Relaxed structures from a DFT study of an O vacancy near the interface of amorphous HfO2 on monolayer MoS2

They can include metastable forms and reference structures, such as a clean host or a free molecule. Learned potentials proposed many of the starting structures, and made any amorphous part.

A periodic cell (H8Hf46Mo16O95S32), relaxed in r2SCAN+rVV10:
197
Lattice="12.6898 0 0 0 10.9897 0 0 0 19.6023" pbc="T T T"
S 7.732 1.477 1.414
S 9.409 4.148 1.546
S 11.007 6.894 1.498
S 7.797 6.95 1.527
S 12.644 9.686 1.533
S 10.976 1.383 1.614
S 1.501 1.454 1.591
S 4.63 1.459 1.62
S 12.596 4.143 1.573
S 3.051 4.19 1.646
S 6.196 4.186 1.585
S 1.498 6.919 1.574
S 4.626 6.967 1.621
S 3.093 9.704 1.588
S 6.229 9.724 1.593
S 9.446 9.725 1.553
Mo 12.649 0.488 3.135
Mo 6.294 0.59 3.142
Mo 9.187 0.616 3.091
Mo 7.797 3.225 3.1
Mo 10.987 3.259 3.124
Mo 6.242 6.036 3.126
Mo 9.39 6.017 3.064
Mo 12.574 5.995 3.101
Mo 11.076 8.719 3.057
Mo 1.502 8.756 3.118
Mo 7.834 8.775 3.093
Mo 3.042 0.532 3.17
Mo 1.468 3.261 3.188
Mo 4.637 3.286 3.182
Mo 3.063 6.027 3.177
Mo 4.656 8.795 3.16
S 10.912 1.379 4.633
S 10.965 6.905 4.614
S 7.85 6.958 4.646
S 12.61 9.646 4.637
S 9.462 9.688 4.579
S 4.655 1.441 4.715
S 6.263 4.203 4.685
S 9.391 4.192 4.652
S 12.543 4.19 4.693
S 1.45 6.929 4.691
S 4.68 6.953 4.704
S 3.068 9.67 4.708
S 6.278 9.704 4.71
S 1.469 1.429 4.76
S 7.782 1.513 4.801
S 3.058 4.205 4.764
H 11.397 8.08 6.598
H 8.829 10.001 6.691
H 8.838 3.484 7.095
H 6.174 5.503 7.233
O 12.105 7.932 7.238
O 11.636 10.665 7.224
Hf 10.412 1.148 7.356
O 11.758 2.523 7.417
O 6.76 6.25 7.436
O 8.781 10.666 7.4
O 3.296 6.52 7.535
O 5.147 3.965 7.815
O 8.751 2.93 7.893
O 1.902 9.91 7.872
O 1.153 4.792 7.999
O 4.307 9.787 8.016
O 5.072 1.217 8.084
O 2.506 2.614 8.135
Hf 3.324 4.643 8.131
Hf 3.055 0.602 8.311
O 10.998 4.975 8.347
Hf 12.495 6.2 8.3
Hf 0.007 9.61 8.485
Hf 6.12 10.424 8.505
Hf 6.506 2.746 8.618
Hf 3.184 8.168 8.575
O 7.436 8.864 8.63
Hf 0.478 2.914 8.695
O 1.149 7.708 8.991
O 7.398 0.866 9.233
O 0.792 0.96 9.228
Hf 7.06 6.881 9.229
O 10.301 0.686 9.335
O 5.053 7.497 9.443
Hf 9.085 9.941 9.442
O 9.062 6.384 9.452
O 10.71 8.804 9.485
Hf 9.52 4.38 9.599
O 7.341 4.505 9.56
O 3.53 5.091 10.103
O 3.117 0.299 10.237
O 11.254 3.138 10.332
O 12.238 6.369 10.326
O 5.854 2.582 10.499
O 0.467 9.707 10.5
O 5.742 10.426 10.465
O 1.012 3.594 10.553
O 3.002 8.185 10.694
O 8.605 2.794 10.91
O 8.482 8.498 10.914
Hf 10.167 7.266 10.975
Hf 1.142 0.538 11.222
Hf 10.222 1.585 11.194
O 6.444 6.201 11.199
Hf 0.842 7.84 11.156
O 8.756 10.962 11.249
Hf 4.506 6.726 11.272
Hf 6.864 0.979 11.369
O 10.278 5.227 11.382
Hf 6.791 4.151 11.594
Hf 2.756 3.941 11.688
Hf 12.228 4.601 11.677
Hf 4.055 10.122 11.682
O 1.479 5.548 11.997
O 12.019 0.831 12.113
O 11.657 8.112 12.089
O 2.05 2.097 12.335
O 4.825 4.331 12.323
O 5.149 8.508 12.341
O 2.187 10.3 12.479
O 4.863 0.621 12.663
Hf 8.287 9.3 12.775
O 6.882 2.43 12.968
O 8.171 4.692 13.035
O 9.315 7.366 13.018
O 1.497 7.927 13.021
O 9.793 1.726 13.2
O 3.719 6.54 13.238
O 7.176 10.868 13.182
O 12.379 3.536 13.351
O 10.017 9.831 13.432
O 2.7 4.103 13.731
O 12.196 6.125 13.703
Hf 11.161 0.408 14.082
Hf 1.736 6.127 14.066
Hf 11.083 7.946 14.073
Hf 1.355 2.543 14.252
Hf 8.531 3.017 14.258
O 6.007 5.99 14.253
Hf 5.049 7.815 14.279
Hf 5.905 0.91 14.412
Hf 8.061 6.29 14.405
O 7.192 8.325 14.355
Hf 1.615 9.48 14.371
Hf 4.606 4.551 14.508
O 12.271 9.645 14.457
O 1.772 0.526 14.73
O 3.545 9.089 14.837
O 4.709 2.485 15.051
Hf 11.553 4.781 15.238
O 10.002 6.171 15.165
O 12.45 1.722 15.34
O 10.198 3.245 15.416
O 0.908 4.559 15.392
O 1.271 7.581 15.396
O 7.488 1.789 15.495
O 7.816 4.529 15.501
O 3.349 5.799 15.567
O 5.676 10.319 15.595
O 10.179 0.53 15.756
O 9.986 8.701 15.832
O 2.242 2.593 16.16
O 5.237 7.83 16.32
O 11.979 6.506 16.502
O 7.856 6.946 16.466
O 5.273 4.472 16.577
Hf 7.054 8.89 16.599
O 1.634 9.66 16.673
Hf 1.277 0.691 16.773
Hf 3.882 9.499 16.856
Hf 11.212 2.061 17.04
O 8.069 10.535 17.048
Hf 4.221 2.462 17.08
Hf 10.16 7.125 17.136
O 11.793 4.052 17.195
O 3.338 0.521 17.307
Hf 7.213 5.067 17.329
Hf 0.801 7.732 17.305
Hf 10.241 10.188 17.329
O 12.055 0.104 17.387
Hf 1.192 3.983 17.361
Hf 7.723 1.536 17.504
Hf 3.77 5.968 17.515
O 3.052 7.899 17.802
O 5.783 1.577 17.87
O 1.6 5.921 17.911
O 11.592 8.482 17.934
O 0.515 2.188 18.026
O 7.858 3.421 18.077
O 3.234 3.981 18.071
O 5.642 9.435 18.121
O 9.731 1.228 18.151
O 9.144 5.668 18.224
O 8.929 8.554 18.223
O 5.672 6.054 18.49
H 5.824 10.222 18.654
H 9.51 4.947 18.754
H 5.82 6.671 19.22
H 8.852 8.505 19.187

A periodic cell (H8Hf46Mo16O95S32), relaxed in r2SCAN+rVV10:
197
Lattice="12.6898 0 0 0 10.9897 0 0 0 19.6023" pbc="T T T"
S 0.695 10.011 1.345
S 11.771 1.746 1.371
S 2.311 1.775 1.354
S 0.718 4.496 1.387
S 11.781 7.236 1.417
S 2.303 7.257 1.449
S 10.163 10.009 1.434
S 5.445 1.772 1.521
S 8.57 1.784 1.528
S 3.865 4.527 1.487
S 10.172 4.503 1.48
S 7.006 10.04 1.547
S 3.893 10.052 1.464
S 7.012 4.535 1.563
S 8.572 7.247 1.558
S 5.454 7.302 1.587
Mo 0.731 0.866 2.864
Mo 2.268 3.542 2.944
Mo 11.807 9.102 2.94
Mo 10.222 0.85 2.993
Mo 3.792 0.892 2.992
Mo 11.823 3.575 2.957
Mo 0.698 6.336 2.968
Mo 10.219 6.344 3.029
Mo 2.267 9.128 2.97
Mo 7.015 0.866 3.115
Mo 5.411 3.595 3.087
Mo 8.618 3.603 3.087
Mo 3.838 6.354 3.065
Mo 7.012 6.353 3.137
Mo 5.417 9.13 3.1
Mo 8.611 9.101 3.062
S 11.918 1.748 4.472
S 0.714 4.456 4.506
S 11.835 7.283 4.514
S 10.259 10 4.529
S 0.712 10.093 4.479
S 5.331 1.771 4.629
S 8.68 1.758 4.639
S 3.769 4.469 4.589
S 10.274 4.504 4.579
S 2.227 7.298 4.559
S 8.656 7.267 4.64
S 3.752 10.094 4.588
S 7.014 4.496 4.664
S 5.39 7.282 4.667
S 7.02 10.012 4.65
S 2.251 2.209 6.652
H 8.265 9.964 6.744
H 8.685 3.328 7.178
O 11.582 10.602 7.187
O 11.501 2.473 7.305
O 8.815 10.513 7.31
H 6.053 5.376 7.38
H 10.708 7.167 7.385
O 1.408 9.091 7.429
Hf 10.257 0.995 7.472
O 6.544 6.208 7.507
O 11.659 7.302 7.497
O 3.377 6.494 7.626
O 1.213 4.728 7.712
O 5.114 3.842 7.823
O 8.565 2.712 7.919
O 5.031 1.091 8.208
Hf 3.285 4.596 8.195
Hf 12.334 9.162 8.246
Hf 0.423 2.853 8.292
O 3.701 9.991 8.282
O 10.812 4.787 8.488
Hf 2.803 8.145 8.526
O 7.224 8.848 8.497
Hf 3.066 1.028 8.652
Hf 6.418 2.588 8.654
Hf 12.507 5.778 8.722
Hf 5.624 10.091 8.888
O 0.821 1.157 9.213
O 0.987 7.39 9.225
O 7.202 0.507 9.279
Hf 6.915 6.886 9.276
O 10.116 0.591 9.378
O 8.868 6.317 9.448
O 10.382 8.703 9.447
Hf 8.768 9.885 9.422
O 5.015 7.966 9.503
O 2.913 2.93 9.575
O 7.203 4.375 9.605
Hf 9.334 4.275 9.715
O 0.382 4.101 9.988
O 3.332 5.385 10.144
O 0.158 9.73 10.153
O 2.823 0.294 10.528
O 5.707 2.444 10.501
O 10.884 3.042 10.625
O 11.928 6.449 10.612
O 2.757 8.296 10.707
O 5.391 10.52 10.788
O 8.295 2.541 10.949
O 8.112 8.393 10.874
Hf 9.931 7.234 10.983
Hf 0.82 0.475 11.13
O 6.124 6.105 11.098
Hf 4.251 6.909 11.196
Hf 0.542 8.034 11.202
Hf 10.02 1.417 11.304
O 8.591 10.79 11.327
Hf 6.825 0.945 11.396
O 9.972 5.205 11.431
Hf 2.646 3.849 11.462
Hf 6.516 4.064 11.586
Hf 11.935 4.547 11.717
Hf 3.657 10.079 11.907
O 1.218 5.216 12.049
O 1.431 2.217 12.095
O 11.335 8.273 12.149
O 11.726 0.625 12.196
O 4.579 4.051 12.298
O 1.592 10.056 12.405
O 4.9 8.485 12.457
Hf 7.957 9.176 12.779
O 6.585 2.301 13.02
O 7.908 4.563 13.032
O 9.01 7.279 13.005
O 1.238 7.736 13.021
O 3.472 6.4 13.068
O 6.781 10.739 13.131
O 4.13 0.453 13.175
O 9.508 1.585 13.279
O 11.991 3.45 13.436
O 9.627 9.735 13.574
O 2.52 3.869 13.703
O 11.882 6.042 13.653
Hf 1.523 5.945 13.989
Hf 10.769 7.842 14.089
Hf 10.875 0.253 14.153
Hf 1.036 2.473 14.159
O 5.747 5.816 14.167
Hf 8.261 2.907 14.285
Hf 4.719 7.593 14.288
Hf 5.604 0.758 14.443
Hf 4.37 4.331 14.446
Hf 7.773 6.171 14.405
O 6.89 8.189 14.38
Hf 1.294 9.325 14.379
O 1.427 0.413 14.645
O 11.955 9.49 14.573
O 3.264 8.975 14.789
O 4.529 2.381 15.146
Hf 11.286 4.668 15.198
O 9.709 6.052 15.157
O 0.666 4.454 15.338
O 12.171 1.628 15.37
O 3.184 5.753 15.435
O 1.046 7.42 15.367
O 7.252 1.661 15.512
O 9.904 3.15 15.478
O 7.526 4.415 15.515
O 5.426 10.189 15.675
O 9.901 0.432 15.835
O 9.659 8.592 15.885
O 1.988 2.472 16.11
O 4.953 7.682 16.329
O 11.703 6.425 16.44
O 7.564 6.82 16.488
O 5.005 4.396 16.587
Hf 6.785 8.774 16.59
O 1.367 9.557 16.624
Hf 1.004 0.597 16.711
Hf 3.623 9.397 16.813
Hf 10.955 1.967 17.061
Hf 3.956 2.336 17.098
Hf 9.889 7.006 17.122
O 7.801 10.401 17.141
O 11.561 3.962 17.182
Hf 0.545 7.621 17.245
O 3.071 0.407 17.283
Hf 0.957 3.867 17.31
Hf 6.918 4.947 17.338
O 11.805 0.004 17.424
Hf 3.529 5.887 17.426
Hf 9.991 10.069 17.389
Hf 7.485 1.423 17.473
O 1.361 5.822 17.836
O 2.792 7.811 17.777
O 5.54 1.446 17.889
O 11.34 8.362 17.931
O 0.292 2.087 18.02
O 2.973 3.888 18.044
O 7.567 3.308 18.121
O 5.374 9.296 18.148
O 9.477 1.138 18.211
O 8.87 5.564 18.252
O 8.704 8.43 18.28
O 5.367 5.954 18.514
H 5.572 10.156 18.549
H 9.265 4.791 18.673
H 5.522 6.702 19.112
H 8.605 8.174 19.209

A periodic cell (H8Hf46Mo16O95S32, charge +2), relaxed in HSE06+D3(BJ):
197
Lattice="12.6898 0 0 0 10.9897 0 0 0 19.6023" pbc="T T T"
S 7.672 1.439 1.534
S 9.287 4.165 1.539
S 1.363 6.928 1.542
S 7.672 6.929 1.518
S 10.875 6.915 1.504
S 9.281 9.703 1.527
S 12.481 9.705 1.515
S 1.357 1.444 1.582
S 4.504 1.448 1.575
S 10.885 1.447 1.564
S 2.928 4.179 1.6
S 6.085 4.176 1.555
S 12.472 4.168 1.555
S 4.496 6.946 1.577
S 2.947 9.7 1.551
S 6.089 9.698 1.561
Mo 9.269 6.017 3.043
Mo 10.887 8.761 3.024
Mo 2.933 0.524 3.116
Mo 6.101 0.527 3.099
Mo 9.267 0.53 3.064
Mo 12.461 0.514 3.103
Mo 1.347 3.268 3.132
Mo 4.521 3.272 3.121
Mo 7.689 3.271 3.071
Mo 10.87 3.28 3.096
Mo 2.932 6.021 3.111
Mo 6.104 6.019 3.08
Mo 12.457 6.014 3.065
Mo 1.356 8.764 3.067
Mo 4.52 8.773 3.1
Mo 7.685 8.76 3.054
S 9.292 9.651 4.545
S 7.692 1.447 4.617
S 10.834 1.431 4.612
S 6.125 4.197 4.625
S 9.268 4.205 4.608
S 12.441 4.212 4.634
S 1.337 6.941 4.619
S 4.534 6.939 4.631
S 7.7 6.939 4.594
S 10.845 6.933 4.558
S 2.926 9.666 4.632
S 6.123 9.675 4.629
S 12.458 9.652 4.579
S 1.343 1.425 4.662
S 4.522 1.435 4.653
S 2.941 4.199 4.671
H 11.305 7.915 6.628
H 8.966 10.015 6.669
H 8.921 3.444 7.124
O 12.077 7.831 7.192
O 11.816 10.714 7.176
O 11.938 2.537 7.351
H 6.222 5.447 7.409
O 9.065 10.682 7.354
Hf 10.58 1.171 7.458
O 6.716 6.273 7.522
O 3.428 6.568 7.604
O 5.237 3.93 7.841
O 8.843 2.842 7.878
O 1.884 9.93 7.924
O 4.256 9.856 7.888
O 1.265 4.853 7.958
O 2.613 2.668 8.088
O 5.113 1.158 8.232
Hf 3.436 4.685 8.179
Hf 12.537 6.17 8.335
Hf 3.049 0.621 8.385
O 11.067 4.914 8.407
Hf 12.66 9.513 8.452
Hf 6.559 2.654 8.648
Hf 3.177 8.252 8.563
O 7.497 8.939 8.552
Hf 0.625 2.974 8.659
Hf 5.982 10.284 8.787
O 1.142 7.712 8.953
O 7.47 0.71 9.211
O 0.985 1.08 9.278
Hf 7.133 6.979 9.26
O 10.453 0.66 9.376
O 9.084 6.361 9.444
O 10.717 8.785 9.432
Hf 9.104 9.982 9.403
O 5.17 7.901 9.497
O 7.431 4.403 9.591
Hf 9.564 4.345 9.659
O 3.623 5.135 10.139
O 3.185 0.23 10.3
O 11.279 3.134 10.417
O 12.267 6.402 10.352
O 0.443 9.735 10.443
O 5.95 2.522 10.525
O 1.057 3.706 10.506
O 2.961 8.16 10.654
O 5.804 10.524 10.725
O 8.652 2.665 10.931
O 8.468 8.487 10.867
Hf 10.188 7.274 10.954
O 6.389 6.181 11.088
Hf 1.184 0.523 11.24
Hf 4.496 6.87 11.233
Hf 0.84 7.894 11.168
Hf 10.35 1.548 11.251
O 8.898 10.918 11.268
Hf 7.124 1.04 11.39
O 10.306 5.247 11.385
Hf 6.774 4.145 11.602
Hf 2.794 3.977 11.713
Hf 12.263 4.62 11.7
Hf 4.078 10.195 11.859
O 1.492 5.536 12.035
O 11.646 8.143 12.088
O 12.082 0.797 12.184
O 2.035 2.133 12.301
O 4.862 4.183 12.377
O 5.123 8.511 12.4
O 2.135 10.249 12.486
Hf 8.29 9.278 12.76
O 4.632 0.621 12.988
O 6.933 2.406 12.991
O 8.178 4.683 13.019
O 9.308 7.369 12.994
O 1.504 7.908 13.028
O 3.742 6.485 13.131
O 7.152 10.854 13.136
O 9.838 1.706 13.229
O 12.405 3.541 13.366
O 9.991 9.816 13.486
O 12.21 6.126 13.702
O 2.731 4.082 13.76
Hf 11.178 0.371 14.128
Hf 1.762 6.116 14.061
Hf 11.076 7.943 14.065
Hf 1.367 2.53 14.249
O 6.033 5.942 14.218
Hf 8.581 3.029 14.264
Hf 5.02 7.721 14.301
O 7.18 8.303 14.337
Hf 5.95 0.902 14.438
Hf 8.076 6.286 14.404
Hf 1.619 9.458 14.395
Hf 4.645 4.493 14.504
O 12.274 9.614 14.473
O 1.759 0.507 14.734
O 3.568 9.072 14.83
O 4.793 2.488 15.132
Hf 11.59 4.79 15.244
O 10.03 6.191 15.152
O 12.471 1.719 15.361
O 10.235 3.261 15.428
O 0.946 4.559 15.395
O 1.292 7.567 15.399
O 7.561 1.8 15.505
O 7.854 4.535 15.506
O 3.449 5.883 15.499
O 5.727 10.321 15.636
O 10.205 0.533 15.8
O 10.018 8.705 15.863
O 2.273 2.573 16.158
O 5.26 7.826 16.332
O 12.004 6.486 16.52
O 7.866 6.954 16.462
O 5.298 4.505 16.596
Hf 7.065 8.909 16.57
O 1.662 9.651 16.674
Hf 1.304 0.684 16.777
Hf 3.907 9.487 16.847
Hf 11.251 2.058 17.053
Hf 4.256 2.428 17.113
Hf 10.193 7.121 17.132
O 8.1 10.523 17.114
O 11.837 4.038 17.203
O 3.363 0.51 17.328
Hf 7.227 5.074 17.325
Hf 0.833 7.715 17.3
O 12.083 0.106 17.423
Hf 1.231 3.969 17.353
Hf 10.274 10.179 17.351
Hf 7.776 1.549 17.486
Hf 3.812 5.972 17.482
O 3.084 7.897 17.811
O 5.837 1.553 17.907
O 1.654 5.909 17.896
O 0.56 2.182 18.043
O 11.636 8.461 17.953
O 7.846 3.431 18.112
O 3.273 3.978 18.058
O 5.666 9.458 18.123
O 9.757 1.25 18.185
O 9.169 5.665 18.227
O 8.994 8.532 18.25
O 5.692 6.082 18.51
H 5.841 10.334 18.49
H 9.542 4.887 18.649
H 5.859 6.833 19.084
H 8.881 8.414 19.195

A periodic cell (H8Hf46Mo16O95S32), relaxed in HSE06+D3(BJ):
197
Lattice="12.6898 0 0 0 10.9897 0 0 0 19.6023" pbc="T T T"
S 11.588 1.733 1.422
S 2.095 1.765 1.42
S 0.522 4.485 1.436
S 11.586 7.227 1.449
S 0.494 10.019 1.4
S 5.226 1.755 1.528
S 8.373 1.763 1.522
S 3.645 4.519 1.516
S 9.986 4.486 1.493
S 2.09 7.251 1.485
S 3.689 10.045 1.49
S 9.977 10 1.464
S 6.804 4.518 1.559
S 8.37 7.241 1.553
S 5.238 7.292 1.593
S 6.806 10.022 1.554
Mo 0.526 0.858 2.919
Mo 10.013 0.84 2.995
Mo 3.596 0.877 3.007
Mo 2.062 3.537 2.978
Mo 11.617 3.565 2.978
Mo 0.493 6.323 2.99
Mo 10.008 6.33 3.016
Mo 2.066 9.12 2.983
Mo 11.606 9.089 2.957
Mo 6.813 0.852 3.089
Mo 5.208 3.583 3.072
Mo 8.412 3.588 3.057
Mo 3.636 6.348 3.069
Mo 6.807 6.341 3.11
Mo 5.223 9.118 3.095
Mo 8.412 9.089 3.052
S 11.674 1.743 4.493
S 0.504 4.445 4.516
S 11.608 7.262 4.495
S 10.053 9.991 4.514
S 0.512 10.065 4.489
S 5.151 1.761 4.597
S 8.455 1.756 4.589
S 3.587 4.465 4.574
S 6.814 4.485 4.616
S 10.048 4.492 4.55
S 2.029 7.289 4.553
S 5.202 7.269 4.637
S 8.444 7.252 4.599
S 6.831 10.009 4.623
S 3.566 10.077 4.567
S 2.355 2.127 6.647
H 8.51 9.988 6.713
H 10.933 7.367 7.083
H 8.689 3.284 7.168
O 11.648 10.575 7.224
O 8.883 10.599 7.346
H 6.082 5.32 7.408
O 11.831 7.435 7.414
Hf 10.408 1.047 7.532
O 11.679 2.49 7.488
O 6.533 6.171 7.52
O 3.379 6.459 7.612
O 1.254 4.713 7.67
O 5.12 3.768 7.803
O 8.625 2.681 7.919
O 1.665 9.649 7.937
O 4.051 9.659 7.86
Hf 3.317 4.54 8.196
Hf 2.861 0.357 8.316
O 4.924 0.947 8.278
Hf 0.682 2.811 8.408
O 10.735 4.92 8.378
Hf 12.408 9.217 8.387
O 7.305 8.84 8.511
Hf 12.499 5.767 8.607
Hf 2.997 8.059 8.617
Hf 6.344 2.472 8.664
Hf 5.726 10.079 8.878
O 1.018 7.444 9.067
O 0.878 1.006 9.223
O 7.245 0.528 9.266
Hf 6.942 6.888 9.259
O 10.201 0.591 9.417
O 10.46 8.735 9.429
Hf 8.841 9.916 9.426
O 8.853 6.326 9.473
O 2.674 3.073 9.556
O 7.236 4.289 9.583
Hf 9.361 4.295 9.646
O 5.037 7.926 9.562
O 0.28 4.158 9.925
O 3.453 5.396 10.127
O 2.932 0.045 10.317
O 0.177 9.645 10.331
O 5.71 2.415 10.53
O 11.965 6.457 10.505
O 10.857 3.083 10.621
O 2.805 8.159 10.745
O 5.54 10.438 10.803
O 8.21 8.432 10.884
O 8.309 2.519 11.02
Hf 9.975 7.248 10.966
O 6.233 6.092 11.094
Hf 0.944 0.424 11.162
Hf 0.623 7.891 11.183
Hf 10.068 1.441 11.325
Hf 4.349 6.819 11.283
O 8.64 10.815 11.325
Hf 6.864 0.942 11.432
Hf 2.708 3.87 11.436
O 10.018 5.239 11.4
Hf 6.598 4.037 11.569
Hf 11.952 4.576 11.683
Hf 3.793 10.054 11.869
O 1.278 5.271 11.981
O 1.559 2.181 12.084
O 11.403 8.185 12.144
O 11.819 0.654 12.18
O 4.641 4.128 12.279
O 4.962 8.457 12.479
O 1.802 10.115 12.456
Hf 8.041 9.193 12.788
O 6.626 2.315 13.044
O 7.957 4.568 13.042
O 9.059 7.294 13.012
O 1.287 7.759 13.026
O 4.298 0.483 13.063
O 3.527 6.405 13.142
O 6.896 10.763 13.182
O 9.59 1.588 13.299
O 12.085 3.461 13.387
O 9.732 9.732 13.543
O 11.957 6.032 13.646
O 2.559 3.898 13.681
Hf 1.562 5.95 13.984
Hf 10.968 0.256 14.141
Hf 1.103 2.481 14.142
Hf 10.837 7.846 14.072
O 5.801 5.839 14.196
Hf 8.321 2.914 14.284
Hf 4.795 7.621 14.328
Hf 5.668 0.78 14.448
Hf 4.41 4.361 14.441
Hf 7.835 6.179 14.409
O 6.954 8.203 14.393
Hf 1.38 9.336 14.379
O 12.039 9.49 14.543
O 1.485 0.421 14.657
O 3.337 8.986 14.825
O 4.565 2.393 15.129
O 9.78 6.072 15.147
Hf 11.35 4.675 15.188
O 0.719 4.45 15.326
O 12.235 1.645 15.351
O 1.12 7.424 15.364
O 7.31 1.678 15.522
O 9.972 3.166 15.458
O 7.601 4.429 15.52
O 3.213 5.721 15.469
O 5.484 10.199 15.677
O 9.983 0.428 15.817
O 9.741 8.604 15.883
O 2.042 2.478 16.102
O 11.77 6.422 16.436
O 5.017 7.701 16.358
O 7.624 6.838 16.49
O 5.062 4.396 16.588
Hf 6.84 8.797 16.595
O 1.434 9.562 16.629
Hf 1.069 0.606 16.709
Hf 3.677 9.399 16.842
Hf 11.019 1.97 17.041
Hf 4.014 2.345 17.09
Hf 9.961 7.019 17.115
O 11.62 3.962 17.165
Hf 0.613 7.617 17.239
O 7.866 10.413 17.151
O 3.125 0.419 17.292
Hf 1.007 3.868 17.297
Hf 6.98 4.96 17.337
O 11.868 0.017 17.415
Hf 3.575 5.87 17.443
Hf 10.058 10.08 17.372
Hf 7.543 1.44 17.482
O 1.415 5.813 17.847
O 2.843 7.802 17.789
O 5.597 1.463 17.887
O 11.419 8.361 17.921
O 0.343 2.094 18.008
O 3.022 3.878 18.043
O 7.62 3.322 18.121
O 9.539 1.155 18.189
O 8.934 5.576 18.239
O 5.43 9.332 18.158
O 8.794 8.439 18.282
O 5.419 5.937 18.525
H 5.62 10.199 18.535
H 9.325 4.812 18.67
H 5.555 6.666 19.141
H 8.672 8.196 19.205
